Relaxed structures: amorphous SiO2/HfO2 with an oxide layer of 75% Al and 25% Ra

Each slab has the added oxide between SiO2 below and HfO2 above. Learned potentials melted, quenched and relaxed it. DFT then relaxed only its middle, for up to 12 steps.

A slab (Al6Hf24O107Ra2Si24), relaxed in r2SCAN:
163
Lattice="10.5 0 0 0 10.5 0 0 0 29" pbc="T T F"
O 4.412 6.795 5.394
O 7.144 5.593 5.495
O 6.762 8.245 5.533
O 9.366 8.758 5.542
O 7.743 0.365 5.728
O 1.712 7.989 5.724
O 1.966 5.513 5.93
Si 6.051 6.814 5.909
O 9.973 4.476 5.976
Si 2.872 6.86 6.114
Si 7.913 9.271 6.122
O 7.751 3.126 6.272
Si 8.308 4.665 6.298
O 5.55 1.588 6.403
Si 0.274 8.526 6.362
Si 7.18 1.645 6.603
Si 0.908 4.649 6.835
O 0.64 10.018 6.853
O 3.124 0.401 6.954
O 1.903 3.441 7.358
Si 4.538 0.977 7.521
O 5.881 6.712 7.521
O 10.245 7.582 7.561
O 8.402 5.485 7.696
O 3.268 7.054 7.692
Si 1.796 0.036 7.824
O 7.734 9.245 7.771
O 4.245 4.676 7.896
O 7.498 1.3 8.181
O 0.429 5.288 8.268
Si 4.544 6.226 8.278
Si 9.655 6.299 8.346
Si 3.195 3.532 8.37
O 5.365 10.351 8.371
O 4.045 2.17 8.479
O 1.057 1.199 8.718
Si 6.973 10.341 8.729
O 2.264 9.379 8.869
O 2.353 3.375 9.81
O 9.318 6.846 9.795
O 4.758 6.287 9.853
Si 1.514 1.992 10.059
O 7.174 10.277 10.327
Si 2.575 9.708 10.45
O 2.363 0.791 10.794
O 0.167 2.241 10.927
O 5.02 3.808 11.11
Si 4.668 5.364 11.192
O 0.534 5.503 11.276
Si 9.625 6.274 11.257
O 3.964 9.48 11.307
O 10.385 10.098 11.341
O 1.875 8.503 11.523
O 8.403 5.284 11.596
O 3.174 5.659 11.727
Si 7.163 0.251 11.925
Si 10.085 1.06 11.878
O 8.505 1.251 12.159
O 5.795 6.03 12.188
Si 1.739 5.239 12.324
O 9.633 7.54 12.284
O 5.972 1.261 12.35
Al 0.344 8.894 12.506
Al 5.494 2.942 12.601
Si 7.198 5.358 12.666
Si 3.202 8.889 12.655
O 7.365 9.412 12.818
O 1.689 3.773 12.96
O 6.962 3.848 13.143
O 0.324 1.266 13.354
O 1.507 6.302 13.549
O 2.027 9.817 13.495
O 4.032 8.045 13.624
Al 8.373 8.187 13.573
O 7.697 6.415 13.815
O 4.4 3.572 13.856
O 9.903 9.224 13.994
Al 2.754 3.349 14.285
Si 1.457 0.615 14.354
Ra 8.996 2.89 14.608
O 2.548 1.697 14.753
Si 1.167 5.985 15.123
Ra 4.78 6.165 15.056
O 10.092 5.607 15.209
O 8.333 7.993 15.434
O 2.087 4.602 15.542
Al 8.495 6.21 15.665
O 0.783 0.26 15.793
O 1.701 7.329 15.828
O 7.502 4.718 15.876
Hf 9.482 9.605 15.969
O 8.307 0.703 16.095
O 0.698 2.61 17.536
O 3.307 2.584 17.486
O 0.136 9.009 17.528
O 5.539 9.882 17.465
O 6.296 2.587 17.643
O 3.302 6.018 17.564
O 8.512 6.34 17.572
O 2.82 9.584 17.626
Hf 7.064 0.587 17.745
Hf 2.071 0.95 17.749
O 0.76 5.895 17.732
O 6.062 6.26 17.737
Hf 7.157 4.481 17.811
Hf 1.938 7.731 17.819
O 8.045 9.188 17.84
Hf 2.113 4.302 17.876
Al 7.353 7.588 18.394
O 8.826 4.081 18.843
O 8.779 0.869 18.963
Hf 4.717 2.556 19.099
Hf 9.908 5.981 19.14
Hf 4.482 9.599 19.1
Hf 10.046 2.451 19.163
Hf 4.593 6.118 19.168
Hf 9.656 9.369 19.227
O 3.478 0.897 19.295
O 3.456 7.805 19.317
O 0.819 0.736 19.444
O 3.526 4.274 19.36
O 6.022 0.792 19.608
O 0.803 4.216 19.614
O 6.025 4.345 19.581
O 0.733 7.75 19.586
O 6.015 7.899 19.587
O 8.684 7.625 19.658
O 10.139 2.53 21.241
O 10.138 6.029 21.241
O 10.138 9.529 21.241
O 4.886 2.531 21.265
O 4.885 6.031 21.263
O 4.884 9.53 21.264
O 2.167 2.523 21.45
O 7.412 2.533 21.448
O 2.166 6.025 21.447
O 7.412 6.03 21.449
O 2.167 9.526 21.45
O 7.41 9.531 21.451
Hf 1.053 0.775 21.729
Hf 6.297 0.781 21.746
Hf 1.053 4.274 21.726
Hf 6.297 4.28 21.747
Hf 1.052 7.776 21.726
Hf 6.297 7.779 21.746
Hf 3.633 2.524 22.848
Hf 8.89 2.53 22.828
Hf 3.632 6.025 22.845
Hf 8.89 6.029 22.828
Hf 3.633 9.524 22.848
Hf 8.889 9.529 22.828
O 4.928 0.778 23.22
O 10.18 0.779 23.196
O 4.928 4.278 23.222
O 10.183 4.276 23.196
O 4.928 7.776 23.221
O 10.182 7.78 23.195
O 2.484 0.774 23.268
O 7.742 0.782 23.263
O 2.485 4.275 23.263
O 7.743 4.281 23.264
O 2.485 7.774 23.264
O 7.743 7.779 23.262

A slab (Al6Hf24O107Ra2Si24), relaxed in r2SCAN:
163
Lattice="10.5 0 0 0 10.5 0 0 0 29" pbc="T T F"
O 4.008 6.889 5.329
O 0.987 2.714 5.467
O 1.86 5.415 5.455
O 1.375 8.033 5.513
O 0.278 0.039 5.659
O 5.607 4.732 5.699
O 6.736 7.254 5.714
Si 2.464 6.873 5.926
O 9.162 8.438 5.867
O 5.872 1.86 6.05
Si 5.41 6.345 6.023
Si 0.933 4.253 6.088
O 9.908 4.815 6.194
Si 0.179 8.973 6.166
Si 1.073 1.298 6.318
O 6.916 9.828 6.312
O 2.594 0.757 6.54
Si 6.163 3.413 6.516
O 7.766 3.491 6.535
Si 7.649 8.38 6.504
Si 6.219 0.589 7.047
Si 8.824 4.387 7.334
O 2.664 7.051 7.545
O 1.383 4.031 7.618
O 5.21 6.527 7.621
O 4.829 0.07 7.743
O 0.527 1.597 7.848
O 0.377 8.959 7.764
Si 3.307 0.58 7.995
O 5.564 3.476 8.017
O 8.032 5.595 8.014
O 7.77 8.082 8.115
O 7.292 1.156 8.159
Si 3.836 6.4 8.473
O 3.392 2.081 8.617
Si 0.557 3.048 8.597
O 9.531 3.603 8.575
O 3.46 4.846 8.595
Si 4.21 3.451 8.881
O 2.446 10.055 8.957
Si 7.865 6.781 9.077
Si 1.071 9.317 9.191
Si 7.373 1.063 9.778
O 9.221 6.544 9.929
O 4.051 7.093 9.909
O 1.001 7.902 9.972
O 8.92 1.013 10.141
O 1.056 3.047 10.132
O 6.641 6.773 10.124
O 0.572 10.381 10.311
O 6.645 10.292 10.416
O 4.444 3.364 10.473
O 6.767 2.327 10.641
Si 10.125 7.55 10.773
O 9.148 8.847 10.946
Si 5.292 7.091 10.977
Si 9.658 10.408 11.049
Si 5.414 2.569 11.447
Si 1.481 3.417 11.652
O 2.342 4.794 11.705
O 5.306 8.433 11.842
O 4.774 1.038 11.979
O 5.097 5.859 12.009
Al 5.979 9.986 11.957
O 2.384 2.164 12.21
O 0.114 6.935 12.16
O 9.564 0.266 12.586
O 0.283 3.746 12.706
O 5.496 3.376 12.818
Si 3.331 1.102 12.906
Hf 1.613 6.082 12.994
O 2.671 10.145 12.993
Si 5.372 4.946 13.286
O 2.819 7.538 13.417
O 6.831 10.273 13.539
O 6.83 5.216 13.948
Al 8.621 10.102 13.868
Si 2.831 8.969 14.158
O 3.869 1.517 14.397
O 4.227 5.082 14.424
Al 0.223 3.926 14.456
O 0.354 5.753 14.583
O 9.398 8.742 14.692
O 4.221 9.337 14.907
O 1.742 3.467 15.038
O 9.192 0.758 15.092
O 1.531 8.967 15.147
Hf 5.612 0.199 15.322
O 9.235 3.479 15.289
Al 2.769 2.257 15.62
Hf 7.591 4.654 15.617
O 6.837 2.029 15.796
Hf 10.009 7.154 15.825
Hf 0.229 10.283 15.99
Al 4.238 4.822 16.142
Al 8.623 2.033 16.194
O 8.271 6.349 16.224
O 1.767 0.994 16.321
O 6.636 9.524 16.459
O 3.916 3.135 16.684
O 5.949 4.606 16.732
O 4.981 0.848 17.232
O 10.165 8.754 17.197
O 0.159 5.942 17.382
O 3.716 5.912 17.372
O 9.666 1.239 17.471
Hf 5.846 2.658 17.64
O 7.967 3.253 17.691
Hf 6.295 9.966 18.351
O 6.968 1.248 18.932
Ra 2.339 1.42 18.947
O 7.848 8.799 18.854
O 2.089 4.023 19.022
O 1.538 9.284 19.008
Hf 0.578 5.306 19.123
Ra 7.342 6.021 19.066
Hf 8.886 1.923 19.186
Hf 3.684 5.18 19.186
Hf 9.864 8.845 19.152
O 5.064 3.635 19.409
O 4.591 9.807 19.447
Hf 3.139 8.335 19.493
O 2.134 6.59 19.578
O 9.956 3.554 19.769
O 4.761 6.917 19.833
O 9.912 0.219 19.866
O 9.944 6.952 19.854
O 3.437 1.711 21.482
O 8.687 1.715 21.471
O 3.437 5.21 21.483
O 8.691 5.216 21.468
O 3.433 8.718 21.483
O 8.687 8.725 21.468
O 0.719 1.716 21.674
O 5.965 1.713 21.676
O 0.719 5.213 21.67
O 5.965 5.216 21.669
O 0.716 8.717 21.675
O 5.963 8.716 21.67
Hf 4.851 3.463 21.963
Hf 10.104 3.463 21.953
Hf 4.85 6.965 21.963
Hf 10.106 6.965 21.952
Hf 4.848 10.464 21.966
Hf 10.102 10.467 21.956
Hf 2.188 1.712 23.068
Hf 7.442 1.713 23.059
Hf 2.188 5.21 23.066
Hf 7.441 5.216 23.053
Hf 2.187 8.714 23.069
Hf 7.44 8.716 23.055
O 3.485 3.46 23.439
O 8.735 3.466 23.424
O 3.486 6.963 23.439
O 8.738 6.968 23.421
O 3.484 10.463 23.444
O 8.736 10.467 23.431
O 1.04 3.465 23.49
O 6.296 3.468 23.484
O 1.043 6.962 23.484
O 6.297 6.966 23.483
O 1.041 10.465 23.49
O 6.295 10.462 23.488

A slab (Al6Hf24O107Ra2Si24), relaxed in r2SCAN:
163
Lattice="10.5 0 0 0 10.5 0 0 0 29" pbc="T T F"
O 7.545 0.778 5.224
O 10.329 0.141 5.34
O 1.851 8.677 5.452
O 4.796 1.503 5.567
O 2.276 0.732 5.718
O 6.737 3.185 5.736
O 2.401 5.958 5.669
O 8.548 8.969 5.947
Si 8.825 0.057 5.952
Si 6.364 1.635 5.981
O 4.416 7.71 5.953
Si 1.202 10.078 6.045
O 6.147 5.694 6.147
Si 2.773 7.508 6.105
O 2.776 3.269 6.228
Si 3.366 1.736 6.334
Si 2.027 4.667 6.637
O 0.393 4.509 6.684
Si 6.69 4.343 6.848
O 9.346 6.672 6.888
Si 5.548 6.995 6.909
Si 8.456 7.984 7.213
O 8.212 4.478 7.391
O 6.854 7.806 7.421
O 8.913 0.657 7.484
Si 9.656 5.201 7.499
O 6.475 1.238 7.563
O 0.888 9.844 7.635
O 2.497 7.604 7.704
O 3.584 1.217 7.85
O 5.593 3.934 7.99
O 2.55 5.073 8.125
O 4.798 6.534 8.269
Si 7.773 1.135 8.546
O 9.142 8.653 8.517
Si 3.217 6.475 8.615
Si 0.05 9.358 8.938
O 10.115 5.268 9.046
Si 3.79 1.49 9.405
O 8.123 2.433 9.418
Si 5.343 3.884 9.594
O 7.37 10.436 9.624
O 10.222 0.172 9.832
O 5.149 2.285 9.82
O 2.564 2.395 9.977
O 1.037 8.527 9.98
O 3.883 0.063 10.087
O 2.962 6.876 10.148
O 6.715 4.454 10.241
O 4.005 4.507 10.309
Si 10.243 4.97 10.571
Si 7.72 3.275 10.765
Si 2.701 3.693 10.939
O 1.218 4.427 10.936
Si 2.194 8 11.03
O 9.197 3.882 11.214
Si 7.388 10.117 11.232
Si 10.12 0.478 11.414
O 9.938 6.276 11.431
Si 4.243 10.265 11.647
O 5.859 10.041 11.739
O 8.528 0.712 11.752
O 0.453 1.759 11.82
O 3.283 8.943 11.799
O 6.965 2.62 11.976
O 8.081 8.816 11.988
O 0.041 9.701 12.338
O 1.605 7.256 12.365
O 2.809 3.433 12.517
O 3.843 0.885 12.694
Si 0.216 6.587 12.817
Hf 0.114 3.222 13.069
Si 9.257 9.02 13.136
Al 3.787 2.421 13.572
Al 7.048 2.381 13.691
O 0.423 5.247 13.72
O 9.798 7.579 13.659
O 8.749 2.967 14.026
O 5.402 2.869 14.181
O 9.059 9.844 14.471
O 0.666 2.489 14.686
O 6.886 1.007 14.772
O 3.229 2.049 15.177
Ra 1.941 9.249 15.287
Al 9.679 2.775 15.61
Al 0.726 5.241 15.61
O 2.38 4.563 15.717
Hf 5.111 1.482 15.929
O 4.312 10.205 16.012
O 6.83 8.706 16.15
Hf 7.939 10.317 16.095
O 9.885 4.344 16.273
O 1.154 6.777 16.308
O 3.908 7.471 16.438
O 9.312 1.428 16.607
Al 2.53 2.974 16.631
Hf 5.218 8.703 17.201
O 6.621 0.918 17.294
O 1.611 1.537 17.324
Hf 2.802 6.024 17.306
O 4.153 2.468 17.517
O 8.834 9.755 17.887
O 1.994 4.171 18.035
O 1.375 9.707 18.109
Hf 10.373 0.675 18.224
O 4.534 5.274 18.23
O 4.747 10.263 18.582
Hf 2.977 0.64 18.691
Ra 8.252 4.159 18.934
O 5.968 7.737 18.874
Al 6.185 0.729 19.016
O 2.772 7.24 19.077
O 10.339 2.28 19.299
O 6.121 2.369 19.526
Hf 4.545 3.541 19.523
O 10 7.576 19.522
Hf 8.511 8.867 19.711
Hf 1.233 3.64 19.816
Hf 1.275 8.473 19.781
O 2.966 2.235 19.87
Hf 4.728 6.548 19.853
O 10.073 10.093 20.132
O 6.964 10.169 20.127
O 10.29 4.861 20.242
O 6.07 5.075 20.217
O 3.129 4.906 20.333
O 2.67 9.991 20.258
O 1.272 3.548 21.877
O 4.774 3.548 21.874
O 8.276 3.55 21.872
O 1.265 8.799 21.869
O 4.775 8.798 21.869
O 8.285 8.8 21.869
O 1.273 0.827 22.064
O 4.774 0.823 22.065
O 8.276 0.826 22.061
O 1.271 6.074 22.065
O 4.772 6.073 22.066
O 8.273 6.076 22.061
Hf 3.02 4.959 22.359
Hf 6.523 4.96 22.356
Hf 10.021 4.957 22.357
Hf 3.021 10.212 22.352
Hf 6.526 10.211 22.351
Hf 10.024 10.207 22.354
Hf 1.273 2.292 23.459
Hf 4.774 2.295 23.456
Hf 8.276 2.293 23.454
Hf 1.27 7.546 23.453
Hf 4.773 7.545 23.453
Hf 8.275 7.545 23.452
O 3.023 3.588 23.832
O 6.525 3.587 23.827
O 10.019 3.585 23.83
O 3.019 8.839 23.82
O 6.526 8.838 23.821
O 10.024 8.837 23.832
O 3.023 1.146 23.88
O 6.525 1.146 23.879
O 10.023 1.142 23.882
O 3.022 6.399 23.881
O 6.523 6.398 23.879
O 10.02 6.394 23.881

A slab (Al6Hf24O107Ra2Si24), relaxed in r2SCAN:
163
Lattice="10.5 0 0 0 10.5 0 0 0 29" pbc="T T F"
O 6.318 6.711 5.344
O 3.939 5.173 5.367
O 8.316 8.392 5.523
O 1.421 1.264 5.598
O 9.181 1.003 5.665
O 1.202 4.577 5.663
O 3.978 0.631 5.799
O 5.67 9.144 5.831
O 0.269 9.429 5.799
O 8.992 4.563 5.861
O 10.44 6.802 5.871
O 6.534 1.057 6.023
Si 5.37 5.598 6.036
Si 6.825 8.054 6.106
Si 0.126 0.5 6.182
O 6.305 4.277 6.193
Si 9.786 8.22 6.229
Si 2.709 4.539 6.255
Si 10.389 5.257 6.344
Si 5.329 0.082 6.474
Si 2.78 1.459 6.467
O 3.137 3.019 6.552
Si 7.97 1.132 6.746
Si 7.769 4.099 6.851
O 8.038 2.604 7.381
O 4.993 6.322 7.437
O 2.613 5.385 7.639
O 7.034 8.044 7.735
O 0.086 0.824 7.794
O 9.595 8.329 7.845
O 8.042 10.459 7.858
O 2.591 0.856 7.968
O 10.423 5.112 7.978
O 5.168 0.045 8.097
O 7.86 4.992 8.201
Si 8.206 8.943 8.423
Si 3.793 6.082 8.48
Si 1.27 0.757 8.895
O 3.365 7.606 8.962
Si 9.235 4.966 9.07
O 4.606 2.244 9.411
O 1.559 9.712 9.46
Si 5.037 0.669 9.579
O 4.144 4.997 9.599
Si 2.916 8.892 9.877
O 9.548 3.695 10.011
O 8.174 8.748 10.022
O 0.836 1.743 10.079
O 9.085 6.244 10.05
O 3.999 10.085 10.223
Si 4.523 3.602 10.311
O 6.351 0.715 10.537
Si 10.101 2.455 10.91
Si 8.559 7.46 10.945
O 8.832 1.437 11.076
O 5.881 3.916 11.086
O 3.302 3.223 11.342
O 2.683 8.145 11.301
Si 7.413 1.004 11.739
O 7.299 7.061 11.869
O 9.763 7.834 11.935
O 0.202 2.9 12.34
O 0.985 9.778 12.591
O 4.904 6.401 12.715
Si 2.298 8.767 12.71
O 6.871 2.217 12.822
Al 6.119 3.775 12.766
Si 3.037 3.395 12.906
O 7.454 10.386 12.894
Si 6.439 6.615 13.135
Si 0.014 8.546 13.13
O 2.26 4.754 13.342
O 3.539 9.4 13.486
O 2.528 2.032 13.61
O 4.514 3.873 13.592
O 1.385 7.648 13.555
O 6.971 5.084 13.677
Al 3.744 5.625 13.731
O 9.037 1.562 14.147
Al 7.136 1.042 14.293
Hf 0.207 2.657 14.335
O 9.637 8.865 14.404
Hf 3.569 0.544 14.527
O 6.542 7.509 14.489
O 5.389 0.917 14.705
O 9.615 4.267 14.839
Al 9.429 0.005 14.928
O 3.644 6.555 15.189
O 0.537 0.685 15.276
Hf 7.855 4.636 15.686
O 7.897 0.175 15.814
O 7.291 2.826 15.933
O 1.654 3.26 15.887
Ra 0.943 6.15 15.99
Hf 5.259 7.296 15.97
O 2.859 10.283 16.218
O 6.05 5.665 16.705
Al 1.153 0.066 16.774
Al 7.996 1.551 16.958
O 8.882 5.375 17.229
O 5.056 8.751 17.3
O 0.218 9.188 17.312
O 9.616 1.873 17.468
Hf 2.711 3.024 17.5
O 4.339 1.782 17.694
O 3.432 4.931 17.77
O 1.687 1.208 18.036
Hf 3.849 10.164 18.087
O 7.094 1.104 18.352
O 1.369 6.741 18.703
Hf 5.421 5.302 18.798
O 1.554 3.578 19.039
O 6.857 3.855 18.965
O 2.422 9.273 18.983
O 6.953 6.488 19.139
Ra 7.362 9.048 19.074
Hf 0.079 1.929 19.165
Hf 8.552 5.316 19.175
Hf 0.59 8.6 19.184
Hf 5.696 2.08 19.267
Hf 2.427 5.396 19.552
O 4.829 0.196 19.736
O 4.14 6.599 19.724
O 9.539 7.113 19.734
O 9.991 10.494 19.733
O 9.537 3.587 19.791
O 4.373 3.666 19.776
O 0.592 1.795 21.39
O 5.843 1.796 21.392
O 0.593 5.304 21.388
O 5.843 5.301 21.392
O 0.595 8.802 21.389
O 5.843 8.802 21.392
O 3.315 1.805 21.586
O 8.565 1.806 21.586
O 3.316 5.304 21.587
O 8.564 5.305 21.584
O 3.315 8.804 21.585
O 8.567 8.803 21.585
Hf 4.431 0.054 21.875
Hf 9.681 0.055 21.873
Hf 4.43 3.555 21.879
Hf 9.679 3.556 21.875
Hf 4.431 7.056 21.876
Hf 9.681 7.054 21.873
Hf 1.845 1.801 22.975
Hf 7.095 1.802 22.977
Hf 1.844 5.303 22.974
Hf 7.096 5.303 22.977
Hf 1.845 8.803 22.974
Hf 7.097 8.803 22.976
O 0.552 0.054 23.346
O 5.803 0.055 23.348
O 0.552 3.556 23.344
O 5.802 3.553 23.35
O 0.551 7.056 23.346
O 5.802 7.057 23.348
O 2.992 0.054 23.399
O 8.244 0.053 23.399
O 2.993 3.553 23.402
O 8.243 3.555 23.402
O 2.993 7.053 23.4
O 8.244 7.052 23.401

A slab (Al6Hf24O107Ra2Si24), relaxed in r2SCAN:
163
Lattice="10.5 0 0 0 10.5 0 0 0 29" pbc="T T F"
O 1.486 5.811 5.191
O 2.027 2.975 5.447
O 1.448 0.438 5.485
O 0.643 8.482 5.547
O 9.312 0.175 5.865
O 3.98 1.221 5.862
O 10.128 4.132 5.944
Si 1.259 4.335 5.904
O 6.756 0.891 6.028
Si 1.515 7.2 6.1
O 5.111 9.277 6.108
Si 0.287 9.986 6.107
Si 2.407 1.551 6.181
O 3.102 7.544 6.314
Si 5.26 0.381 6.433
Si 8.188 0.898 6.84
Si 4.492 8.036 6.992
O 7.865 5.227 7.12
O 8.543 2.497 7.166
Si 9.067 4.085 7.199
O 5.612 6.841 7.187
O 1.867 4.511 7.407
O 0.76 6.857 7.506
O 0.387 9.993 7.73
O 2.063 1.444 7.811
O 5.217 0.581 8.033
Si 6.961 6.324 7.986
O 8.077 10.421 8.185
Si 0.943 5.465 8.327
O 7.754 7.709 8.419
O 4.125 8.691 8.448
O 10.018 4.666 8.45
Si 0.948 0.635 8.731
Si 4.861 9.972 9.142
Si 7.744 9.19 9.163
O 6.481 5.488 9.294
O 10.209 1.419 9.387
O 6.253 9.385 9.745
O 1.663 5.791 9.752
O 1.584 10.212 9.861
O 8.759 9.715 10.345
O 4.012 10.281 10.476
Si 9.22 0.799 10.551
O 4.186 5.834 10.583
O 8.1 2.006 10.7
Si 5.781 5.613 10.741
Si 2.595 9.613 10.949
Si 2.647 6.339 10.953
O 2.642 7.99 10.999
O 6.243 4.013 11.489
O 8.833 4.573 11.545
O 6.413 6.774 11.612
Si 7.943 3.248 11.747
O 10.085 0.637 11.896
O 3.631 3.659 12.126
O 5.502 1.647 12.222
O 1.476 2.469 12.163
O 2.048 10.264 12.329
O 2.15 5.736 12.382
Si 5.056 3.184 12.466
Si 1.018 1.034 12.578
O 9.929 6.852 12.582
O 7.052 9.963 12.747
Si 9.553 5.37 12.845
Al 1.985 3.988 12.893
Hf 5.885 8.155 12.976
Si 5.857 0.416 13.229
O 8.159 2.66 13.22
O 0.096 4.258 13.518
O 4.673 9.846 13.453
O 4.237 7.264 13.556
Ra 9.544 9.029 13.857
O 5.445 3.552 13.992
O 0.684 0.875 14.131
O 8.415 5.179 14.105
O 7.099 7.73 14.377
Al 8.958 3.504 14.601
O 2.714 4.32 14.647
O 6.039 1.081 14.747
Hf 2.943 6.425 14.69
Si 6.042 2.633 15.166
Al 7.814 6.43 15.251
O 1.632 7.764 15.524
O 7.452 3.273 15.647
Al 0.488 1.478 15.71
O 9.319 6.949 15.892
Ra 3.408 10.043 15.936
O 9.843 2.778 16.018
O 1.942 2.338 16.084
Si 2.199 3.921 16.189
O 4.037 6.366 16.23
O 1.066 5.082 16.36
O 6.646 5.803 16.363
O 0.139 10.44 16.46
O 5.291 2.946 16.568
Hf 0.461 6.928 16.908
Al 6.651 4.189 17.033
O 3.07 4.069 17.612
Hf 5.392 6.808 17.759
O 6.868 8.197 17.759
O 3.635 1.291 18.027
O 4.03 8.29 18.016
O 8.576 1.178 18.108
O 8.084 4.276 18.078
Hf 9.715 3.01 18.186
O 9.748 8.21 18.203
Al 4.496 2.898 18.284
Hf 10.14 10.22 18.324
O 5.527 4.639 18.418
O 1.588 6.69 18.654
O 0.607 1.543 18.776
O 0.518 4.212 18.96
O 1.487 9.67 18.978
O 6.006 2.308 19.155
Hf 8.039 7.918 19.31
Hf 2.3 4.83 19.394
Hf 2.5 0.998 19.531
Hf 2.819 8.157 19.502
O 6.408 6.614 19.621
Hf 7.469 1.252 19.746
O 3.378 2.99 19.936
Hf 7.171 4.812 19.852
O 8.786 6.16 20.036
O 3.637 6.319 20.044
O 8.537 9.863 19.958
O 8.631 2.87 20.085
O 3.686 9.938 20.137
O 0.123 1.125 21.651
O 5.377 1.116 21.663
O 0.125 4.623 21.654
O 5.38 4.618 21.66
O 0.128 8.12 21.655
O 5.381 8.111 21.666
O 2.85 1.111 21.847
O 2.85 4.61 21.849
O 8.096 1.126 21.855
O 8.098 4.628 21.859
O 2.854 8.11 21.854
O 8.099 8.123 21.858
Hf 3.966 2.862 22.14
Hf 9.212 2.875 22.139
Hf 3.968 6.359 22.144
Hf 9.214 6.374 22.143
Hf 3.966 9.862 22.145
Hf 9.211 9.875 22.138
Hf 1.376 1.113 23.235
Hf 6.628 1.121 23.248
Hf 1.378 4.611 23.238
Hf 1.379 8.111 23.239
Hf 6.627 4.621 23.25
Hf 6.629 8.118 23.253
O 0.084 2.871 23.611
O 5.333 2.87 23.617
O 0.082 6.369 23.617
O 5.33 6.362 23.625
O 0.081 9.874 23.609
O 5.33 9.868 23.624
O 2.526 2.859 23.661
O 7.776 2.872 23.67
O 2.523 6.358 23.662
O 7.776 6.374 23.676
O 2.521 9.861 23.662
O 7.773 9.872 23.667

A slab (Al6Hf24O107Ra2Si24), relaxed in r2SCAN:
163
Lattice="10.5 0 0 0 10.5 0 0 0 29" pbc="T T F"
O 3.78 10.468 5.192
O 1.109 0.936 5.271
O 9.047 0.356 5.481
O 6.567 9.819 5.451
O 8.426 7.992 5.609
Si 2.573 0.771 5.952
Si 8.095 9.594 5.983
Si 10.237 1.318 6.106
O 10.096 2.97 6.116
O 6.473 6.124 6.108
Si 5.128 10.182 6.116
O 3.135 2.263 6.29
O 8.878 5.301 6.355
Si 7.968 6.648 6.465
O 5.051 3.951 6.635
O 5.435 1.147 6.798
O 4.681 8.892 7.001
Si 4.541 2.48 7.086
Si 9.962 4.317 7.078
Si 5.628 5.337 7.258
O 0.673 5.413 7.358
O 2.347 10.496 7.387
O 8.275 9.634 7.596
O 10.433 0.871 7.66
O 2.32 7.533 7.776
O 4.578 6.407 7.866
O 7.896 7.128 8.034
Si 3.906 7.888 8.015
O 10.276 7.886 8.239
Si 0.96 6.769 8.252
Si 1.273 0.52 8.492
O 9.624 3.639 8.525
O 6.603 4.826 8.457
Si 8.754 8.41 8.548
O 4.354 2.448 8.693
O 1.755 1.985 8.946
O 4.048 8.399 9.525
O 0.898 9.973 9.6
Si 3.048 2.532 9.749
O 1.09 6.117 9.751
Si 9.463 3.061 10.012
Si 6.976 4.889 10.044
O 8.979 9.228 10.049
O 9.448 1.413 10.21
O 2.712 4.047 10.209
O 8.061 3.737 10.461
Si 10.077 10.42 10.49
O 7.35 6.364 10.614
Si 1.354 4.836 10.741
O 0.199 3.682 10.82
O 5.681 4.377 10.922
O 2.97 1.504 11.053
Si 4.036 8.302 11.131
O 5.543 8.548 11.664
O 3.063 9.497 11.674
O 0.536 0.127 11.852
Si 2.194 0.333 11.912
O 3.542 6.966 11.866
Al 6.778 7.341 11.955
O 1.382 5.37 12.239
Si 5.639 4.481 12.514
O 4.213 3.91 12.994
O 6.08 5.969 13.02
Al 2.433 6.404 13.092
O 6.607 3.449 13.347
O 7.603 7.978 13.367
O 2.515 0.629 13.491
O 2.043 7.884 13.987
O 8.911 2.566 14.073
Si 7.773 3.649 14.394
O 8.242 5.252 14.4
Ra 4.497 9.078 14.435
Si 3.702 4.086 14.507
O 2.912 5.469 14.538
Al 7.179 6.779 14.511
O 2.822 2.766 14.923
Si 2.243 1.238 14.951
O 0.703 1.274 15.383
Si 1.302 7.828 15.419
O 5.755 6.98 15.512
O 0.156 8.959 15.474
O 0.552 6.376 15.579
O 4.798 4.239 15.718
Hf 9.464 1.911 15.844
Hf 9.523 5.395 16.004
O 2.961 0.3 16.057
O 7.705 3.484 16.059
O 8.306 7.323 16.111
Al 9.11 8.97 16.153
O 8.377 0.101 16.254
O 10.367 3.681 16.351
Al 5.179 5.747 16.525
O 2.35 7.917 16.624
Ra 2.334 3.981 17.364
O 6.508 5.492 17.762
O 4.005 6.048 17.836
O 6.474 1.932 18.01
O 9.013 2.021 17.988
O 9.05 5.456 18.019
O 9.28 8.854 17.963
O 3.632 1.796 18.144
O 4.073 8.961 18.06
O 6.757 8.979 18.084
Hf 2.744 10.49 18.118
Hf 7.56 3.663 18.231
Hf 7.649 0.302 18.319
Hf 7.776 7.237 18.329
Al 2.751 7.433 18.331
O 1.352 6.268 18.768
O 0.846 0.582 18.858
O 1.721 8.795 19.046
O 0.871 3.638 19.512
Hf 4.971 2.006 19.551
Hf 10.244 2.073 19.614
Hf 10.392 5.396 19.61
Hf 4.994 5.498 19.6
Hf 5.245 8.958 19.628
Hf 10.413 9.15 19.56
O 6.201 3.791 19.665
O 6.239 0.26 19.818
O 6.361 7.134 19.783
O 8.988 0.232 19.99
O 8.838 3.714 19.986
O 3.771 3.841 20.045
O 3.74 7.241 20.045
O 9.193 7.278 19.962
O 3.706 0.172 20.061
O 4.888 1.999 21.694
O 10.135 1.998 21.689
O 4.887 5.5 21.695
O 10.138 5.494 21.687
O 4.891 8.995 21.693
O 10.137 8.995 21.689
O 2.362 2.001 21.891
O 7.608 1.999 21.882
O 2.361 5.502 21.889
O 7.61 5.502 21.882
O 2.36 9.003 21.891
O 7.612 8.999 21.883
Hf 3.476 0.251 22.182
Hf 8.725 0.251 22.17
Hf 3.477 3.753 22.179
Hf 8.725 3.75 22.169
Hf 3.474 7.253 22.181
Hf 8.726 7.25 22.169
Hf 0.889 2 23.275
Hf 6.142 1.998 23.276
Hf 0.888 5.498 23.275
Hf 6.144 5.5 23.276
Hf 0.887 8.999 23.276
Hf 6.144 8.997 23.276
O 10.096 0.25 23.644
O 10.095 3.751 23.643
O 10.095 7.25 23.644
O 4.85 0.249 23.651
O 7.291 0.249 23.698
O 2.036 0.251 23.706
O 2.037 3.75 23.703
O 4.849 3.753 23.652
O 7.289 3.75 23.695
O 7.292 7.248 23.699
O 2.034 7.25 23.704
O 4.848 7.255 23.651
